Relaxed structures: amorphous SiO2/HfO2 with an oxide layer of 75% W and 25% Ga

Each slab has the added oxide between SiO2 below and HfO2 above. Learned potentials melted, quenched and relaxed it. DFT then relaxed only its middle, for up to 12 steps.

A slab (Ga2Hf24O117Si24W6), relaxed in r2SCAN:
173
Lattice="10.5 0 0 0 10.5 0 0 0 30" pbc="T T F"
O 0.204 5.249 5.104
O 2.096 7.242 5.238
O 9.776 2.42 5.359
O 7.37 8.236 5.443
O 7.091 1.838 5.505
O 10 7.893 5.46
O 4.869 7.239 5.574
O 8.949 10.359 5.568
Si 0.604 6.722 5.725
Si 10.411 3.842 5.941
Si 8.625 1.405 5.991
Si 8.78 8.806 6.041
O 4.255 3.054 6.109
Si 3.409 7.758 6.082
O 3.461 9.398 6.107
Si 6.324 7.329 6.295
Si 5.748 2.313 6.392
O 1.421 3.504 6.524
O 7.015 5.874 6.484
O 5.224 0.851 6.913
O 9.135 4.276 6.854
Si 2.862 2.906 7.031
Si 3.783 0.12 7.138
O 2.651 1.291 7.1
O 6.499 3.457 7.264
Si 7.624 4.631 7.308
O 0.657 6.54 7.342
O 8.755 1.414 7.634
O 3.221 7.095 7.561
O 8.639 8.682 7.69
O 6.136 8.044 7.759
Si 1.826 6.92 8.384
O 3.176 3.6 8.489
Si 7.291 8.768 8.649
O 3.758 9.966 8.599
O 7.843 4.937 8.872
O 7.026 10.352 8.897
Si 8.151 1.031 9.069
O 1.656 8.338 9.149
O 4.945 5.71 9.372
Si 3.557 4.811 9.54
O 2.217 5.76 9.455
Si 3.011 9.107 9.689
O 7.571 2.38 9.774
O 9.382 0.386 9.885
O 6.855 7.82 9.998
Si 8.03 3.914 10.15
O 4.149 8.068 10.082
Si 5.375 7.05 10.274
O 9.596 3.839 10.584
O 2.556 10.085 10.878
O 3.76 4.182 11.033
Si 9.79 0.299 11.44
O 7.21 4.406 11.479
O 0.159 9.465 11.688
O 0.04 1.69 11.836
Si 10.487 3.308 11.832
O 1.411 4.019 11.774
O 5.083 6.634 11.845
Si 1.742 9.424 12.12
O 8.388 0.192 12.26
O 2.382 7.928 12.307
Si 2.873 4.289 12.38
O 4.724 8.925 12.655
Si 3.864 7.296 12.774
Si 7.084 4.039 13.064
O 9.909 3.825 13.247
O 3.086 5.726 13.177
O 7.571 2.506 13.254
O 1.822 10.339 13.407
Si 7.802 0.956 13.546
O 3.151 3.156 13.55
O 5.564 4.088 13.616
O 6.338 0.299 13.871
O 7.927 5.045 14.055
W 5.097 9.487 14.329
O 4.05 7.576 14.44
O 0.681 5.798 14.483
O 8.928 0.744 14.707
W 9.684 4.868 14.811
W 4.384 3.496 14.982
Ga 1.895 9.987 15.143
O 3.8 10.394 15.121
Hf 2.456 6.453 15.42
O 1.696 8.244 15.618
O 6.114 8.831 15.638
O 5.509 2.499 15.841
O 10.096 3.469 15.829
O 4.138 5.053 15.773
O 0.801 0.764 15.934
O 9.163 6.102 16.14
O 3.008 2.532 16.218
W 9.442 0.439 16.503
O 1.715 4.8 16.824
O 7.645 0.524 16.874
O 9.68 9.216 16.957
Hf 1.112 2.745 17.092
O 7.815 3.51 17.3
O 4.15 9.383 17.414
O 2.94 6.859 17.5
Hf 6.2 9.891 17.543
Hf 9.169 7.332 17.685
O 9.878 1.592 17.792
Ga 3.776 2.049 17.879
O 7.299 8.149 17.858
O 2.056 1.38 18.435
O 5.118 1.013 18.523
W 3.148 8.423 18.512
O 1.605 9.316 18.591
Hf 2.102 5.298 18.742
O 0.287 6.608 18.674
O 3.417 3.653 18.816
W 7.522 4.152 18.843
O 7.897 5.919 18.774
O 0.691 3.788 18.92
O 5.835 3.843 19.248
O 4.905 7.569 19.206
O 6.748 9.894 19.46
Hf 6.964 7.806 19.891
O 2.418 7.166 19.963
O 8.985 7.936 19.97
O 8.568 3.361 20.113
O 3.57 9.591 20.14
Hf 1.915 0.38 20.2
Hf 5.279 0.247 20.629
Hf 0.299 7.418 20.597
O 3.515 1.578 20.747
Hf 4.448 3.358 20.687
Hf 10.416 3.59 20.743
O 3.468 5.101 20.88
O 6.139 6.062 21.043
Hf 4.277 6.884 20.995
O 0.859 1.923 21.159
O 6.012 2.03 21.245
O 0.648 5.445 21.169
O 1.001 9.183 21.203
O 5.907 8.837 21.359
O 4.858 0.252 22.88
O 10.11 0.253 22.878
O 4.858 3.752 22.881
O 10.109 3.751 22.876
O 4.859 7.251 22.877
O 10.108 7.257 22.878
O 7.388 0.249 23.078
O 2.138 0.256 23.073
O 7.385 3.748 23.075
O 2.137 3.755 23.075
O 2.136 7.257 23.07
O 7.387 7.253 23.076
Hf 1.023 2.005 23.361
Hf 6.272 1.999 23.364
Hf 1.023 5.507 23.358
Hf 6.273 5.501 23.363
Hf 1.02 9.006 23.359
Hf 6.272 9.002 23.364
Hf 3.606 0.253 24.464
Hf 8.86 0.251 24.466
Hf 3.609 3.754 24.466
Hf 8.86 3.75 24.462
Hf 3.606 7.255 24.461
Hf 8.859 7.254 24.464
O 4.903 2.002 24.838
O 10.154 2.005 24.834
O 4.905 5.506 24.837
O 10.155 5.506 24.831
O 4.897 9.002 24.832
O 10.151 9.006 24.834
O 2.461 2.006 24.89
O 7.713 2.002 24.892
O 2.463 5.507 24.885
O 7.715 5.501 24.887
O 2.456 9.006 24.889
O 7.708 9.002 24.897

A slab (Ga2Hf24O117Si24W6), relaxed in r2SCAN:
173
Lattice="10.5 0 0 0 10.5 0 0 0 30" pbc="T T F"
O 7.592 0.254 5.173
O 5.003 0.852 5.164
O 8.409 8.034 5.178
O 2.281 0.068 5.45
O 10.147 10.115 5.399
O 4.732 4.597 5.613
O 7.334 5.437 5.551
O 6.743 2.852 5.719
Si 8.635 9.6 5.701
Si 6.46 1.243 5.834
O 3.147 2.494 5.917
O 2.041 4.934 5.887
Si 3.574 0.929 5.962
O 9.927 5.965 5.984
Si 8.407 6.592 6.009
Si 6.264 4.363 6.169
Si 3.355 4.049 6.302
Si 0.918 10.482 6.348
Si 0.693 5.272 6.755
O 0.814 1.424 7.07
O 8.428 9.501 7.31
O 3.861 0.274 7.438
O 6.341 0.931 7.426
O 0.218 3.897 7.419
O 7.872 6.981 7.501
O 5.873 8.886 7.617
O 0.94 9.397 7.552
O 6.105 4.55 7.8
O 3.555 4.084 7.927
O 1.153 6.205 7.982
Si 7.405 8.448 8.006
Si 5.293 10.36 8.078
Si 0.314 2.493 8.161
O 9.287 2.164 8.554
Si 4.897 4.13 8.841
Si 0.975 9.379 9.168
O 4.64 2.633 9.417
O 9.982 9.762 9.491
O 1.191 2.578 9.579
Si 1.119 6.362 9.574
O 7.583 8.762 9.592
O 5.346 0.121 9.654
O 6.938 2.346 9.779
O 1.252 7.937 9.802
Si 8.476 2.12 9.967
O 2.018 10.317 10
O 4.865 5.154 10.095
O 10.297 5.595 10.125
Si 5.581 1.633 10.23
O 2.395 5.848 10.406
Si 8.697 9.618 10.402
O 8.456 0.688 10.74
O 8.935 3.378 10.854
Si 1.693 2.838 11.123
Si 3.604 5.1 11.122
O 3.13 3.561 11.293
Si 9.842 4.603 11.329
Si 2.19 10.369 11.627
O 9.038 8.749 11.706
O 5.383 1.531 11.807
O 0.667 3.84 11.895
O 1.863 1.464 12.039
O 3.689 10.034 12.108
O 1.04 9.474 12.312
O 9.067 5.532 12.4
O 3.991 5.721 12.577
Si 4.921 0.374 12.877
Si 10.087 9.074 12.913
O 6.229 10.034 13.29
O 10.223 7.635 13.688
O 5.971 4.055 13.847
Si 9.426 6.219 13.82
O 9.413 10.241 13.752
O 4.259 1.108 14.12
W 4.43 4.759 14.169
Ga 7.694 10.497 14.248
O 3.251 3.463 14.275
Ga 2.576 1.641 14.36
O 10.312 5.125 14.586
O 8.087 6.538 14.768
O 1.966 10.405 14.781
O 1.051 2.489 15.056
O 7.571 1.586 15.151
O 7.759 9.252 15.694
O 4.482 5.611 15.782
O 3.113 7.979 15.761
W 0.342 3.897 15.912
O 1.667 5.321 16.192
O 9.193 3.419 16.261
W 7.857 7.597 16.281
W 2.338 9.576 16.365
W 7.583 1.893 16.941
O 3.663 10.482 16.914
Hf 2.983 6.437 17.036
O 6.39 7.289 17.219
O 6.283 0.706 17.325
O 6.751 3.505 17.294
O 9.287 7.382 17.275
O 0.991 10.442 17.307
O 9.005 0.999 17.624
O 0.819 3.639 17.69
O 1.789 8 17.77
O 4.293 6.123 18.747
Hf 0.339 0.641 19
O 4.591 2.277 19.03
O 1.806 5.566 19.005
O 9.864 5.524 19.144
O 4.621 9.161 19.128
O 7.169 9.18 19.055
O 7.132 2.063 19.204
O 6.939 5.659 19.218
Hf 0.459 7.357 19.177
O 10.066 9.186 19.236
Hf 5.928 0.319 19.297
O 9.824 2.564 19.323
Hf 6.088 3.793 19.266
Hf 5.965 7.486 19.316
O 1.681 2.282 19.417
W 0.702 3.967 19.566
O 2.044 0.023 20.091
Hf 3.364 2.221 20.548
Hf 3.297 5.813 20.525
O 2.094 7.552 20.511
Hf 8.445 5.699 20.648
Hf 3.313 9.187 20.631
Hf 8.559 9.172 20.619
Hf 8.457 2.079 20.732
O 7.328 0.347 20.932
O 7.443 3.882 20.869
O 2.116 4.059 20.863
O 4.651 4.072 20.929
O 7.379 7.473 20.861
O 4.581 0.517 21.043
O 9.888 0.518 21.018
O 4.687 7.366 21.038
O 9.888 7.387 21.03
O 10.075 4.124 21.131
O 3.549 2.233 22.723
O 8.798 2.237 22.734
O 3.546 5.737 22.727
O 8.794 5.739 22.739
O 3.545 9.229 22.723
O 8.792 9.232 22.735
O 0.825 2.235 22.928
O 6.078 2.233 22.924
O 0.823 5.734 22.927
O 6.077 5.733 22.921
O 0.821 9.23 22.932
O 6.074 9.23 22.929
Hf 4.965 0.481 23.206
Hf 10.213 0.482 23.217
Hf 4.963 3.982 23.205
Hf 10.21 3.983 23.22
Hf 4.96 7.481 23.208
Hf 10.207 7.482 23.222
Hf 2.303 2.231 24.311
Hf 7.548 2.231 24.317
Hf 2.297 5.731 24.313
Hf 7.542 5.732 24.321
Hf 2.301 9.229 24.312
Hf 7.546 9.23 24.321
O 1.156 0.482 24.74
O 3.596 0.479 24.677
O 6.401 0.483 24.74
O 8.843 0.484 24.689
O 1.155 3.985 24.742
O 3.596 3.978 24.68
O 6.399 3.984 24.737
O 8.842 3.979 24.695
O 1.154 7.479 24.744
O 3.596 7.484 24.687
O 6.399 7.478 24.74
O 8.842 7.486 24.7

A slab (Ga2Hf24O117Si24W6), relaxed in r2SCAN:
173
Lattice="10.5 0 0 0 10.5 0 0 0 30" pbc="T T F"
O 1.678 7.81 5.054
O 2.26 10.498 5.287
O 1.025 2.388 5.497
O 9.948 6.637 5.519
O 1.518 5.007 5.552
O 4.038 8.484 5.706
O 7.526 5.428 5.825
Si 1.042 6.544 5.836
Si 2.509 8.99 5.812
Si 2.102 1.363 6.162
O 3.497 2.172 6.152
O 5.747 3.474 6.227
O 9.637 4.157 6.245
O 5.216 6.1 6.187
O 5.687 0.768 6.312
Si 0.705 3.779 6.272
Si 9.001 5.64 6.374
Si 6.244 4.941 6.673
Si 4.938 7.596 6.715
Si 4.978 2.168 6.766
O 6.199 8.6 6.987
O 1.365 6.654 7.435
O 2.074 9.091 7.365
Si 6.011 10.142 7.453
O 1.629 1.094 7.711
O 0.963 3.523 7.874
O 8.922 6.267 7.866
O 7.383 0.137 8.121
O 4.189 7.248 8.083
O 9.574 1.588 8.17
O 6.573 4.87 8.28
O 4.911 2.234 8.41
Si 1.471 7.997 8.36
Si 0.591 2.062 8.514
O 4.709 10.22 8.479
O 10.448 8.305 8.787
Si 8.236 1.189 8.989
Si 9.363 7.147 9.163
O 7.4 2.573 9.274
Si 4.634 0.999 9.423
Si 3.675 6.884 9.545
Si 6.701 3.987 9.667
O 3.365 5.289 9.652
O 2.304 7.735 9.7
O 3.155 1.005 9.939
O 8.18 7.99 9.912
O 0.849 2.016 10.129
O 9.909 6.101 10.31
O 8.667 0.581 10.4
O 5.678 0.814 10.627
O 5.321 3.916 10.579
O 7.711 4.745 10.669
O 4.635 7.342 10.777
Si 2.209 1.738 10.982
Si 3.817 4.45 10.978
O 2.884 3.17 11.385
Si 8.882 5.526 11.445
Si 8.021 8.287 11.521
O 6.544 8.959 11.696
Si 8.713 0.483 12.003
Si 5.986 10.463 11.976
O 2.124 0.613 12.165
O 3.619 5.542 12.199
O 8.254 6.83 12.219
O 9.057 9.39 12.187
Si 4.074 7.133 12.311
O 9.596 4.479 12.482
O 3.025 8.401 12.543
O 9.647 1.675 12.595
O 7.234 0.739 12.659
O 4.632 10.442 12.844
Si 3.068 9.994 12.937
O 5.108 7.154 13.563
W 9.524 3.128 13.838
O 7.85 2.987 14.256
O 2.56 10.18 14.473
O 6.702 5.252 14.881
O 10.351 2.01 15.039
O 10.142 4.451 15.112
O 3.929 5.268 15.067
W 5.37 6.386 15.311
O 1.585 6.95 15.308
O 9.306 7.459 15.317
O 2.761 2.385 15.393
O 6.577 7.888 15.74
Ga 6.904 3.664 15.912
Ga 10.466 6.147 15.91
W 2.49 0.716 16.03
O 3.999 7.795 16.031
O 5.285 3.114 16.383
Hf 3.524 3.972 16.526
W 8.127 7.806 16.683
W 2.373 7.672 16.776
O 1.673 9.407 16.799
O 3.893 0.464 16.943
Hf 10.232 2.964 16.885
O 8.348 3.503 16.915
O 8.564 9.444 16.976
O 1.46 4.091 17.108
O 5.53 5.826 17.106
O 9.051 6.084 17.286
O 1.26 1.299 17.352
O 0.919 6.751 17.634
O 9.172 1.255 17.703
O 3.189 5.965 17.67
O 7.512 7.444 18.486
O 3.578 3.79 18.748
O 2.856 8.662 18.723
O 10.143 3.942 18.856
Hf 1.583 5.223 18.924
Hf 1.586 10.311 18.919
Hf 4.843 5.492 19.048
O 10.162 9.316 18.959
W 8.83 0.262 19.102
O 7.167 10.068 19.068
O 6.792 4.61 19.163
Hf 8.593 5.63 19.241
O 0.091 1.009 19.93
O 2.71 1.054 19.879
O 0.09 6.272 19.93
O 5.319 7.181 19.947
O 2.991 6.202 20.128
O 8.305 1.768 20.176
O 5.33 1.831 20.316
Hf 6.851 8.463 20.352
Hf 3.562 2.679 20.474
Hf 6.746 3.111 20.547
Hf 3.505 8.098 20.521
Hf 10.229 2.876 20.553
Hf 10.178 8.085 20.61
O 8.358 7.03 20.737
O 1.571 3.811 20.775
O 1.563 9.102 20.896
O 8.645 4.2 21.012
O 5.03 4.322 20.996
O 5.083 9.364 21.035
O 8.666 9.558 21.001
O 3.338 3.006 22.649
O 6.84 3.006 22.65
O 3.34 8.256 22.637
O 6.837 8.258 22.638
O 10.34 8.261 22.636
O 10.34 3.007 22.652
O 3.339 0.282 22.832
O 6.839 0.282 22.836
O 10.339 0.287 22.834
O 3.34 5.53 22.843
O 6.84 5.53 22.842
O 10.34 5.533 22.832
Hf 1.588 4.415 23.133
Hf 5.089 4.416 23.134
Hf 8.59 4.415 23.134
Hf 1.588 9.667 23.119
Hf 5.088 9.666 23.118
Hf 8.589 9.669 23.119
Hf 3.339 1.748 24.228
Hf 6.839 1.748 24.23
Hf 10.34 1.749 24.232
Hf 3.34 7.004 24.225
Hf 6.84 7.005 24.224
Hf 10.34 7.003 24.219
O 5.088 0.599 24.648
O 1.59 3.041 24.605
O 5.088 3.041 24.603
O 8.588 3.041 24.606
O 1.588 8.294 24.59
O 5.087 8.295 24.591
O 8.586 8.294 24.587
O 1.589 0.599 24.65
O 8.589 0.599 24.652
O 1.585 5.854 24.654
O 5.09 5.854 24.657
O 8.593 5.855 24.654

A slab (Ga2Hf24O117Si24W6), relaxed in r2SCAN:
173
Lattice="10.5 0 0 0 10.5 0 0 0 30" pbc="T T F"
O 5.72 2.302 5.122
O 0.426 2.668 5.057
O 3.056 2.138 5.179
O 8.345 2.953 5.21
O 6.562 4.777 5.688
Si 6.883 3.196 5.817
Si 9.728 3.36 5.918
Si 4.426 1.811 5.97
Si 1.737 2.535 6.013
O 10.031 4.957 6.043
O 4.343 6.039 6.012
O 3.531 8.483 6.09
O 1.696 6.511 6.191
O 4.562 0.267 6.346
Si 3.181 6.99 6.592
Si 5.746 5.693 6.737
O 1.871 3.975 6.781
Si 0.891 5.282 6.883
O 1.403 1.349 7.089
O 6.633 6.939 7.225
Si 4.098 9.515 7.213
O 4.299 2.592 7.393
O 6.863 2.815 7.412
O 9.836 2.84 7.472
O 9.449 0.381 7.947
Si 0.095 1.511 8.044
O 5.412 4.876 8.098
O 5.341 8.984 8.102
Si 5.512 3.273 8.212
O 3.284 7.019 8.227
O 7.892 8.933 8.274
O 0.522 5.616 8.421
Si 6.588 8.017 8.429
O 2.936 9.624 8.365
Si 8.653 10.057 9.126
Si 2.979 8.285 9.294
O 0.613 1.629 9.571
O 5.488 2.91 9.752
O 6.42 7.26 9.823
O 7.815 0.717 9.936
Si 0.081 5.403 9.939
O 9.373 6.463 10.117
O 1.575 8.089 10.069
O 10.156 3.902 10.318
O 9.278 9.164 10.347
O 4.016 8.533 10.527
Si 0.294 2.527 10.881
O 1.268 5.731 11.004
Si 9.201 7.73 11.128
Si 5.787 3.511 11.222
O 6.384 5.02 11.251
Si 6.492 6.647 11.322
Si 8.011 1.365 11.408
Si 1.399 7.277 11.484
O 9.555 1.82 11.672
O 1.656 2.728 11.748
O 6.975 2.544 11.75
O 7.844 7.341 11.928
O 4.36 3.36 11.983
O 10.488 7.746 12.118
Si 4.069 8.17 12.124
O 5.274 7.119 12.249
O 7.706 0.194 12.535
O 2.65 7.443 12.464
Si 3.023 2.735 12.658
O 4.273 9.405 13.132
O 3.296 1.266 13.2
O 2.767 3.713 13.96
O 1.89 9.727 14.124
Si 3.369 10.392 14.083
O 10.005 0.261 14.237
W 8.205 0.45 14.296
O 7.797 2.068 14.611
O 10.271 8.281 14.897
Si 0.545 9.678 15.019
O 0.609 5.311 15.06
O 5.836 7.164 15.082
W 1.679 3.938 15.439
O 7.361 9.796 15.371
O 3.936 0.164 15.553
O 0.724 2.487 15.609
Ga 10.208 6.785 15.86
O 8.695 5.851 16.287
O 0.744 10.32 16.454
W 5.398 7.065 16.724
O 3.625 6.665 16.801
O 8.796 0.91 16.937
O 2.504 4.096 16.967
O 1.014 7.074 17.113
O 6.038 0.596 17.336
O 9.526 3.438 17.341
O 6.358 5.788 17.45
W 7.61 10.162 17.395
O 6.779 3.377 17.528
W 8.15 4.537 17.475
O 8.827 8.749 17.548
Hf 3.952 0.387 17.583
Hf 0.328 1.431 17.583
O 6.034 8.577 17.614
O 2.887 9.055 17.724
O 2.341 1.608 17.798
W 2.352 7.421 18.281
O 4.439 2.034 19.021
O 0.186 0.094 19.155
O 0.602 2.835 19.25
Hf 2.694 3.362 19.24
O 8.252 5.075 19.185
O 1.969 5.598 19.168
O 4.12 7.277 19.323
O 7.722 10.235 19.274
O 4.444 4.479 19.376
O 4.534 10.023 19.384
O 1.157 8.018 19.549
Hf 6.063 3.174 19.573
Hf 9.574 8.653 19.562
O 8.018 2.411 19.727
O 7.73 7.704 19.7
Hf 5.84 8.444 19.823
Ga 9.61 3.135 20.268
O 2.552 1.808 20.646
O 9.752 6.985 20.776
Hf 4.228 5.806 20.901
Hf 0.938 0.641 20.975
Hf 4.228 0.682 20.952
O 6.012 1.712 21.027
Hf 1.083 6.048 21.003
Hf 7.883 6.115 21.015
Hf 7.844 0.8 21.074
O 5.945 6.891 21.132
O 2.544 4.333 21.245
O 6.326 4.444 21.21
O 9.651 4.583 21.34
O 9.505 9.674 21.285
O 9.711 1.63 21.389
O 6.167 9.72 21.354
O 2.574 9.941 21.385
O 2.699 6.859 21.549
O 4.376 2.739 22.947
O 0.873 7.99 22.939
O 4.375 7.991 22.94
O 7.879 7.986 22.942
O 0.874 2.739 22.95
O 7.884 2.737 22.951
O 0.873 0.017 23.134
O 4.378 0.017 23.136
O 7.877 0.014 23.131
O 0.872 5.264 23.142
O 4.373 5.263 23.143
O 7.876 5.263 23.143
Hf 2.621 4.149 23.433
Hf 9.624 4.146 23.437
Hf 6.124 4.151 23.434
Hf 2.623 9.403 23.42
Hf 6.126 9.4 23.424
Hf 9.625 9.396 23.42
Hf 0.873 1.482 24.53
Hf 4.377 1.486 24.529
Hf 7.877 1.479 24.529
Hf 0.872 6.738 24.526
Hf 4.372 6.739 24.526
Hf 7.875 6.736 24.529
O 2.624 0.335 24.949
O 9.623 0.33 24.95
O 2.626 2.776 24.904
O 6.124 2.777 24.904
O 9.625 2.774 24.912
O 2.621 8.03 24.892
O 6.12 8.031 24.898
O 9.624 8.029 24.898
O 6.129 0.335 24.952
O 2.621 5.589 24.957
O 6.124 5.591 24.956
O 9.622 5.587 24.959

A slab (Ga2Hf24O117Si24W6), relaxed in r2SCAN:
173
Lattice="10.5 0 0 0 10.5 0 0 0 30" pbc="T T F"
O 8.34 2.939 5.061
O 9.342 5.638 5.3
O 2.795 9.296 5.491
O 4.373 0.968 5.649
O 0.24 7.899 5.625
O 0.444 3.66 5.659
Si 9.357 4.074 5.747
O 2.63 5.498 5.765
O 7.881 7.636 6.021
O 5.598 9.187 6.071
O 5.832 3.13 6.189
Si 9.432 7.019 6.168
Si 4.148 9.952 6.196
O 2.979 3.093 6.266
Si 1.805 4.212 6.391
O 5.072 6.774 6.359
Si 1.552 8.604 6.364
Si 4.413 2.364 6.497
Si 7.42 2.819 6.469
Si 6.339 7.835 6.635
Si 3.541 6.37 6.814
O 8.438 3.956 7.145
O 2.469 7.542 7.228
O 0.802 9.751 7.227
O 7.462 1.465 7.402
O 9.897 6.681 7.708
O 1.189 4.68 7.848
O 3.784 10.035 7.789
O 4.423 2.023 8.086
O 3.766 5.393 8.088
O 6.7 7.83 8.213
Si 0.62 0.262 8.467
O 9.77 1.144 8.453
O 1.883 1.278 8.467
Si 3.447 0.871 8.65
Si 0.252 5.694 8.709
Si 8.202 1.289 8.857
O 1.162 6.764 9.498
Si 4.307 5.312 9.645
O 5.856 5.779 9.614
Si 6.55 7.231 9.678
O 8.017 10.416 9.748
O 7.931 2.561 9.834
O 0.778 9.873 9.818
O 9.845 5.004 9.854
O 3.575 0.51 10.199
O 7.983 7.269 10.318
O 4.359 3.882 10.441
O 3.428 6.259 10.632
O 5.499 8.11 10.604
O 6.022 0.692 10.873
Si 1.882 6.624 10.928
Si 7.49 0.137 11.268
Si 4.534 0.664 11.441
Si 0.91 9.504 11.391
Si 7.979 2.836 11.456
Si 10.012 5.077 11.495
O 1.747 8.087 11.62
O 1.133 5.375 11.701
Ga 8.891 7.826 11.73
Si 4.911 3.485 11.933
O 6.546 3.474 11.922
O 9.266 3.689 11.929
O 9.874 9.276 11.889
O 8.187 1.328 12.097
Si 5.632 8.652 12.088
O 1.639 0.167 12.241
O 7.204 9.252 12.164
O 4.315 1.991 12.293
O 9.323 6.236 12.38
O 4.549 9.841 12.4
O 4.261 4.352 13.134
O 5.289 7.75 13.391
O 2.008 2.917 13.691
Hf 1.795 0.98 14.061
Si 3.198 3.84 14.289
O 10.48 0.172 14.355
O 2.963 9.853 14.646
W 4.439 8.833 14.745
O 2.65 5.178 15.066
O 5.681 9.979 15.246
O 3.925 2.871 15.388
O 8.304 10.318 15.924
O 6.842 1.978 15.964
O 8.046 4.577 15.978
O 4.237 7.737 16.032
W 10.136 0.232 16.144
O 1.306 1.309 16.085
O 9.485 2.22 16.231
O 1.637 7.288 16.531
O 0.026 9.101 16.706
W 6.754 0.064 16.943
W 7.928 3.135 16.86
W 2.323 5.669 16.889
O 0.946 4.554 17.092
Hf 4.33 2.85 17.329
O 3.886 4.843 17.373
O 5.145 0.94 17.609
O 6.476 8.961 17.667
Hf 0.605 2.638 17.776
O 10.357 0.774 18.032
O 6.32 3.573 17.951
O 7.589 0.809 18.311
O 2.587 2.388 18.299
Hf 0.796 8.007 18.364
O 9.05 3.278 18.477
O 2.228 6.366 18.746
O 1.892 9.454 19.013
O 5.656 5.928 19.256
O 9.845 9.199 19.336
O 4.469 9.601 19.311
O 4.598 2.848 19.517
O 10.381 6.416 19.48
Hf 5.755 8.074 19.635
Ga 0.502 0.217 19.708
Hf 5.684 0.914 19.723
O 0.591 2.526 19.824
W 5.986 4.256 19.861
O 7.622 7.59 20.213
O 7 2.377 20.347
O 7.735 4.64 20.349
O 6.741 9.876 20.415
Hf 9.066 2.832 20.541
Hf 2.747 2.421 20.572
Hf 1.53 5.971 20.742
Hf 8.899 6.225 20.835
Hf 3.136 9.425 20.829
O 2.486 4.299 20.86
Hf 8.609 9.408 20.865
O 1.84 0.589 20.952
O 9.519 0.814 21.045
O 2.036 7.791 21.077
O 4.377 0.912 21.239
O 10.091 4.516 21.324
O 4.742 8.005 21.297
O 5.157 4.41 21.38
O 9.822 7.882 21.488
O 3.386 2.629 22.973
O 8.637 2.629 22.964
O 3.387 6.128 22.975
O 8.638 6.128 22.963
O 3.386 9.631 22.974
O 8.637 9.63 22.964
O 0.664 2.626 23.164
O 5.912 2.624 23.169
O 0.665 6.126 23.162
O 5.912 6.124 23.167
O 0.663 9.624 23.165
O 5.912 9.625 23.169
Hf 10.051 0.875 23.449
Hf 10.051 4.375 23.448
Hf 10.051 7.874 23.448
Hf 4.799 0.875 23.461
Hf 4.799 4.374 23.46
Hf 4.8 7.874 23.459
Hf 7.387 6.123 24.55
Hf 2.134 2.624 24.556
Hf 7.388 2.624 24.551
Hf 2.133 6.124 24.556
Hf 2.134 9.624 24.557
Hf 7.388 9.623 24.551
O 3.428 0.878 24.933
O 8.681 0.877 24.921
O 3.428 4.375 24.932
O 8.681 4.377 24.919
O 3.428 7.877 24.93
O 8.68 7.876 24.918
O 0.987 0.875 24.977
O 6.241 0.874 24.982
O 0.987 4.376 24.978
O 6.241 4.374 24.982
O 0.986 7.873 24.979
O 6.24 7.873 24.982
